Relaxed point defects in Fe3Co (Fm-3m)

Each is one defect in a periodic cell, named by the atoms that it adds and removes. Nearby atoms may have rearranged, and its site needn't be the most stable one. Unless it was free, the lattice is the bulk crystal's, which may come from another functional.

Li in place of one Fe atom (Co16Fe47Li, net moment 155.3 μB), relaxed in r2SCAN:
64
Lattice="-5.6765 5.6765 -5.6765 5.6765 5.6765 -5.6765 5.6765 -5.6765 -5.6765" pbc="T T T"
Fe 4.257 4.257 -12.771
Fe 2.833 2.833 -11.353
Co 5.676 2.838 -11.353
Co 2.838 5.676 -11.353
Fe 1.415 1.415 -9.938
Fe 4.258 1.42 -9.933
Fe 7.095 1.42 -9.933
Fe 1.42 4.258 -9.933
Fe 4.257 4.257 -9.935
Fe 1.42 7.095 -9.933
Co 0 0 -8.515
Fe 2.833 0 -8.52
Co 5.676 0 -8.515
Fe 8.52 0 -8.52
Fe 0 2.833 -8.52
Co 2.838 2.838 -8.515
Fe 5.676 2.844 -8.509
Co 0 5.676 -8.515
Fe 2.844 5.676 -8.509
Fe 0 8.52 -8.52
Fe 1.42 -1.42 -7.095
Fe 4.257 -1.418 -7.096
Fe 7.096 -1.418 -7.096
Fe -1.42 1.42 -7.095
Fe 1.42 1.42 -7.095
Fe 4.257 1.418 -7.096
Fe 7.096 1.418 -7.096
Fe -1.418 4.257 -7.096
Fe 1.418 4.257 -7.096
Fe 4.262 4.262 -7.091
Fe -1.418 7.096 -7.096
Fe 1.418 7.096 -7.096
Fe 2.844 -2.844 -5.676
Co 5.676 -2.838 -5.676
Fe 0 0 -5.676
Co 2.838 0 -5.676
Fe 5.676 0 -5.676
Fe -2.844 2.844 -5.676
Co 0 2.838 -5.676
Fe 2.844 2.844 -5.676
Co 5.676 2.838 -5.676
Co -2.838 5.676 -5.676
Fe 0 5.676 -5.676
Co 2.838 5.676 -5.676
Fe 4.262 -4.262 -4.262
Fe 1.42 -1.42 -4.258
Fe 4.257 -1.418 -4.257
Fe -1.42 1.42 -4.258
Fe 1.42 1.42 -4.258
Fe 4.257 1.418 -4.257
Fe -4.262 4.262 -4.262
Fe -1.418 4.257 -4.257
Fe 1.418 4.257 -4.257
Fe 4.262 4.262 -4.262
Co 2.838 -2.838 -2.838
Co 0 0 -2.838
Fe 2.833 0 -2.833
Co -2.838 2.838 -2.838
Fe 0 2.833 -2.833
Co 2.838 2.838 -2.838
Fe 1.415 -1.415 -1.415
Fe -1.415 1.415 -1.415
Fe 1.415 1.415 -1.415
Li 0 0 0

Li in place of one Co atom (Co15Fe48Li, net moment 155.5 μB), relaxed in r2SCAN:
64
Lattice="-5.6765 5.6765 -5.6765 5.6765 5.6765 -5.6765 5.6765 -5.6765 -5.6765" pbc="T T T"
Fe 4.256 4.256 -12.772
Co 2.838 0.001 -11.352
Co 0.001 2.838 -11.352
Co 5.675 2.838 -11.352
Co 2.838 5.675 -11.352
Fe 2.838 2.838 -11.349
Fe 1.415 1.415 -9.938
Fe 4.262 1.415 -9.938
Fe 7.096 1.42 -9.933
Fe 1.415 4.262 -9.938
Fe 4.262 4.262 -9.938
Fe 1.42 7.096 -9.933
Co 0.001 0.001 -8.515
Fe 2.838 0.004 -8.515
Co 5.675 0.001 -8.515
Fe 8.515 0 -8.515
Fe 0.004 2.838 -8.515
Li 2.838 2.838 -8.515
Fe 5.672 2.838 -8.515
Co 0.001 5.675 -8.515
Fe 2.838 5.672 -8.515
Co 5.675 5.675 -8.515
Fe 0 8.515 -8.515
Fe 1.42 -1.419 -7.097
Fe 4.256 -1.419 -7.097
Fe 7.097 -1.42 -7.096
Fe -1.419 1.42 -7.097
Fe 1.415 1.415 -7.091
Fe 4.262 1.415 -7.091
Fe 7.096 1.42 -7.097
Fe -1.419 4.256 -7.097
Fe 1.415 4.262 -7.091
Fe 4.262 4.262 -7.091
Fe -1.42 7.097 -7.096
Fe 1.42 7.096 -7.097
Fe 2.838 -2.838 -5.676
Fe 0 0 -5.676
Co 2.838 0.001 -5.678
Fe 5.676 0 -5.676
Fe -2.838 2.838 -5.676
Co 0.001 2.838 -5.678
Fe 2.838 2.838 -5.681
Co 5.675 2.838 -5.678
Fe 0 5.676 -5.676
Co 2.838 5.675 -5.678
Fe 4.257 -4.256 -4.256
Fe 1.419 -1.42 -4.256
Fe 4.257 -1.42 -4.256
Fe -1.42 1.419 -4.256
Fe 1.42 1.42 -4.257
Fe 4.256 1.42 -4.257
Fe -4.256 4.257 -4.256
Fe -1.42 4.257 -4.256
Fe 1.42 4.256 -4.257
Fe 4.256 4.256 -4.257
Co 2.838 -2.838 -2.838
Fe 2.838 0 -2.838
Co -2.838 2.838 -2.838
Fe 0 2.838 -2.838
Co 2.838 2.838 -2.838
Fe 1.419 -1.42 -1.42
Fe -1.42 1.419 -1.42
Fe 1.42 1.42 -1.419
Fe 0 0 0

Nb in place of one Fe atom (Co16Fe47Nb, net moment 151.8 μB), relaxed in r2SCAN:
64
Lattice="-5.6765 5.6765 -5.6765 5.6765 5.6765 -5.6765 5.6765 -5.6765 -5.6765" pbc="T T T"
Co 5.64 5.64 -14.155
Fe 4.251 4.251 -12.766
Fe 7.097 4.253 -12.768
Fe 4.253 7.097 -12.768
Co 8.509 0.001 -11.352
Co 5.682 2.838 -11.352
Fe 8.512 2.838 -11.353
Fe 2.859 2.859 -11.374
Co 2.838 5.682 -11.352
Co 0.001 8.509 -11.352
Fe 2.838 8.512 -11.353
Nb 1.419 1.419 -9.934
Fe 4.283 1.419 -9.934
Fe 7.096 1.419 -9.934
Fe 9.908 1.419 -9.934
Fe 1.419 4.283 -9.934
Fe 4.261 4.261 -9.935
Fe 1.419 7.096 -9.934
Fe 1.419 9.908 -9.934
Fe 2.859 -0.021 -8.494
Co 5.682 0.001 -8.515
Fe 8.512 0 -8.515
Fe 5.679 2.838 -8.515
Co 8.509 2.838 -8.515
Fe -0.021 2.859 -8.494
Co 2.874 2.874 -8.479
Co 0.001 5.682 -8.515
Fe 2.838 5.679 -8.515
Fe 0 8.512 -8.515
Co 2.838 8.509 -8.515
Fe 4.251 -1.413 -7.102
Fe 7.097 -1.415 -7.1
Fe 1.419 1.419 -7.07
Fe 4.261 1.418 -7.091
Fe 7.096 1.419 -7.096
Fe -1.413 4.251 -7.102
Fe 1.418 4.261 -7.091
Fe 4.264 4.264 -7.089
Fe 7.095 4.253 -7.1
Fe -1.415 7.097 -7.1
Fe 1.419 7.096 -7.096
Fe 4.253 7.095 -7.1
Co 5.64 -2.802 -5.713
Fe 0 0 -5.674
Co 2.838 0.001 -5.671
Fe 5.677 0.002 -5.676
Co 0.001 2.838 -5.671
Fe 2.838 2.838 -5.674
Co -2.802 5.64 -5.713
Fe 0.002 5.677 -5.676
Fe 5.656 5.656 -5.697
Fe 1.419 -1.419 -4.257
Fe 4.253 -1.415 -4.256
Fe -1.419 1.419 -4.257
Fe 1.419 1.419 -4.257
Fe 4.257 1.419 -4.257
Fe -1.415 4.253 -4.256
Fe 1.419 4.257 -4.257
Fe 4.253 4.253 -4.258
Co 0.001 0.001 -2.844
Fe 2.838 0 -2.841
Fe 0 2.838 -2.841
Co 2.838 2.838 -2.844
Fe 1.419 1.419 -1.445

Nb in place of one Co atom (Co15Fe48Nb, net moment 152.8 μB), relaxed in r2SCAN:
64
Lattice="-5.6765 5.6765 -5.6765 5.6765 5.6765 -5.6765 5.6765 -5.6765 -5.6765" pbc="T T T"
Fe 4.257 4.257 -15.604
Co 5.668 5.668 -14.191
Fe 7.096 1.425 -12.773
Fe 4.257 4.257 -12.778
Fe 7.096 4.251 -12.773
Fe 1.425 7.096 -12.773
Fe 4.251 7.096 -12.773
Fe 2.838 2.838 -11.357
Co 5.685 2.838 -11.361
Co 2.838 5.685 -11.361
Co 8.515 0.008 -11.345
Co 0.008 8.515 -11.345
Fe 1.377 1.377 -9.976
Fe 4.299 1.377 -9.976
Fe 1.377 4.299 -9.976
Fe 4.299 4.299 -9.976
Fe 7.096 -1.42 -9.928
Fe 7.102 1.42 -9.933
Fe 9.928 1.42 -9.933
Fe -1.42 7.096 -9.928
Fe 1.42 7.102 -9.933
Fe 1.42 9.928 -9.933
Fe 2.838 -0.004 -8.515
Co 5.685 -0.008 -8.515
Fe 8.515 0 -8.515
Fe -0.004 2.838 -8.515
Nb 2.838 2.838 -8.515
Fe 5.681 2.838 -8.515
Co -0.008 5.685 -8.515
Fe 2.838 5.681 -8.515
Fe 0 8.515 -8.515
Fe 4.257 -4.251 -7.096
Fe 4.257 -1.425 -7.096
Fe 7.096 -1.42 -7.102
Fe 1.377 1.377 -7.054
Fe 4.299 1.377 -7.054
Fe -4.251 4.257 -7.096
Fe -1.425 4.257 -7.096
Fe 1.377 4.299 -7.054
Fe 4.299 4.299 -7.054
Fe -1.42 7.096 -7.102
Fe 2.838 -2.838 -5.676
Co 5.668 -2.838 -5.685
Fe 0 0 -5.676
Co 2.838 -0.008 -5.668
Fe 5.676 0 -5.676
Fe -2.838 2.838 -5.676
Co -0.008 2.838 -5.668
Fe 2.838 2.838 -5.672
Co -2.838 5.668 -5.685
Fe 0 5.676 -5.676
Fe 1.425 -1.42 -4.257
Fe 4.251 -1.42 -4.257
Fe -1.42 1.425 -4.257
Fe 1.42 1.42 -4.251
Fe -1.42 4.251 -4.257
Co 2.838 -2.838 -2.838
Co 0.008 0.008 -2.838
Fe 2.838 0 -2.838
Co -2.838 2.838 -2.838
Fe 0 2.838 -2.838
Co 2.838 2.838 -2.838
Fe 1.42 1.42 -1.425
Fe 0 0 0

Ni in place of one Fe atom (Co16Fe47Ni, net moment 157 μB), relaxed in r2SCAN:
64
Lattice="-5.6765 5.6765 -5.6765 5.6765 5.6765 -5.6765 5.6765 -5.6765 -5.6765" pbc="T T T"
Fe 4.259 4.259 -12.773
Fe 2.835 2.835 -11.353
Co 5.676 2.838 -11.353
Co 2.838 5.676 -11.353
Fe 1.424 1.424 -9.929
Fe 4.257 1.418 -9.935
Fe 7.096 1.418 -9.935
Fe 1.418 4.257 -9.935
Fe 4.259 4.259 -9.933
Fe 1.418 7.096 -9.935
Co 0 0 -8.525
Fe 2.835 0 -8.518
Co 5.676 0 -8.515
Fe 8.518 0 -8.518
Fe 0 2.835 -8.518
Co 2.838 2.838 -8.515
Fe 5.676 2.842 -8.511
Co 0 5.676 -8.515
Fe 2.842 5.676 -8.511
Fe 0 8.518 -8.518
Fe 1.418 -1.418 -7.096
Fe 4.259 -1.42 -7.094
Fe 7.094 -1.42 -7.094
Fe -1.418 1.418 -7.096
Fe 1.418 1.418 -7.096
Fe 4.259 1.42 -7.094
Fe 7.094 1.42 -7.094
Fe -1.42 4.259 -7.094
Fe 1.42 4.259 -7.094
Fe 4.252 4.252 -7.101
Fe -1.42 7.094 -7.094
Fe 1.42 7.094 -7.094
Fe 2.842 -2.842 -5.676
Co 5.676 -2.849 -5.676
Fe 0 0 -5.676
Co 2.838 0 -5.676
Fe 5.676 0 -5.676
Fe -2.842 2.842 -5.676
Co 0 2.838 -5.676
Fe 2.842 2.842 -5.676
Co 5.676 2.849 -5.676
Co -2.849 5.676 -5.676
Fe 0 5.676 -5.676
Co 2.849 5.676 -5.676
Fe 4.252 -4.252 -4.252
Fe 1.418 -1.418 -4.257
Fe 4.259 -1.42 -4.259
Fe -1.418 1.418 -4.257
Fe 1.418 1.418 -4.257
Fe 4.259 1.42 -4.259
Fe -4.252 4.252 -4.252
Fe -1.42 4.259 -4.259
Fe 1.42 4.259 -4.259
Fe 4.252 4.252 -4.252
Co 2.838 -2.838 -2.838
Co 0 0 -2.828
Fe 2.835 0 -2.835
Co -2.838 2.838 -2.838
Fe 0 2.835 -2.835
Co 2.838 2.838 -2.838
Fe 1.424 -1.424 -1.424
Fe -1.424 1.424 -1.424
Fe 1.424 1.424 -1.424
Ni 0 0 0

Ni in place of one Co atom (Co15Fe48Ni, net moment 157.3 μB), relaxed in r2SCAN:
64
Lattice="-5.6765 5.6765 -5.6765 5.6765 5.6765 -5.6765 5.6765 -5.6765 -5.6765" pbc="T T T"
Fe 1.422 1.422 -12.771
Fe 4.255 1.422 -12.771
Fe 1.422 4.255 -12.771
Fe 4.255 4.255 -12.771
Co 5.676 2.838 -11.353
Co 2.838 5.676 -11.353
Fe 2.838 2.838 -11.346
Fe 1.422 -1.418 -9.931
Fe 4.255 -1.418 -9.931
Fe -1.418 1.422 -9.931
Fe 1.409 1.409 -9.944
Fe 4.268 1.409 -9.944
Fe 7.095 1.422 -9.931
Fe -1.418 4.255 -9.931
Fe 1.409 4.268 -9.944
Fe 4.268 4.268 -9.944
Fe 7.095 4.255 -9.931
Fe 1.422 7.095 -9.931
Fe 4.255 7.095 -9.931
Co 0 0 -8.515
Fe 2.838 0.007 -8.515
Co 5.676 0 -8.515
Fe 8.515 0 -8.515
Fe 0.007 2.838 -8.515
Ni 2.838 2.838 -8.515
Fe 5.669 2.838 -8.515
Co 0 5.676 -8.515
Fe 2.838 5.669 -8.515
Fe 0 8.515 -8.515
Fe 1.422 -1.418 -7.098
Fe 4.255 -1.418 -7.098
Fe -1.418 1.422 -7.098
Fe 1.409 1.409 -7.085
Fe 4.268 1.409 -7.085
Fe 7.095 1.422 -7.098
Fe -1.418 4.255 -7.098
Fe 1.409 4.268 -7.085
Fe 4.268 4.268 -7.085
Fe 7.095 4.255 -7.098
Fe 1.422 7.095 -7.098
Fe 4.255 7.095 -7.098
Fe 2.838 -2.838 -5.676
Co 5.677 -2.838 -5.676
Fe 0 0 -5.676
Co 2.838 0 -5.677
Fe 5.676 0 -5.676
Fe -2.838 2.838 -5.676
Co 0 2.838 -5.677
Fe 2.838 2.838 -5.684
Co 5.676 2.838 -5.677
Co -2.838 5.677 -5.676
Fe 0 5.676 -5.676
Co 2.838 5.676 -5.677
Fe 1.422 1.422 -4.258
Fe 4.255 1.422 -4.258
Fe 1.422 4.255 -4.258
Fe 4.255 4.255 -4.258
Co 2.838 -2.838 -2.838
Co 0 0 -2.838
Fe 2.838 0 -2.838
Co -2.838 2.838 -2.838
Fe 0 2.838 -2.838
Co 2.838 2.838 -2.838
Fe 0 0 0
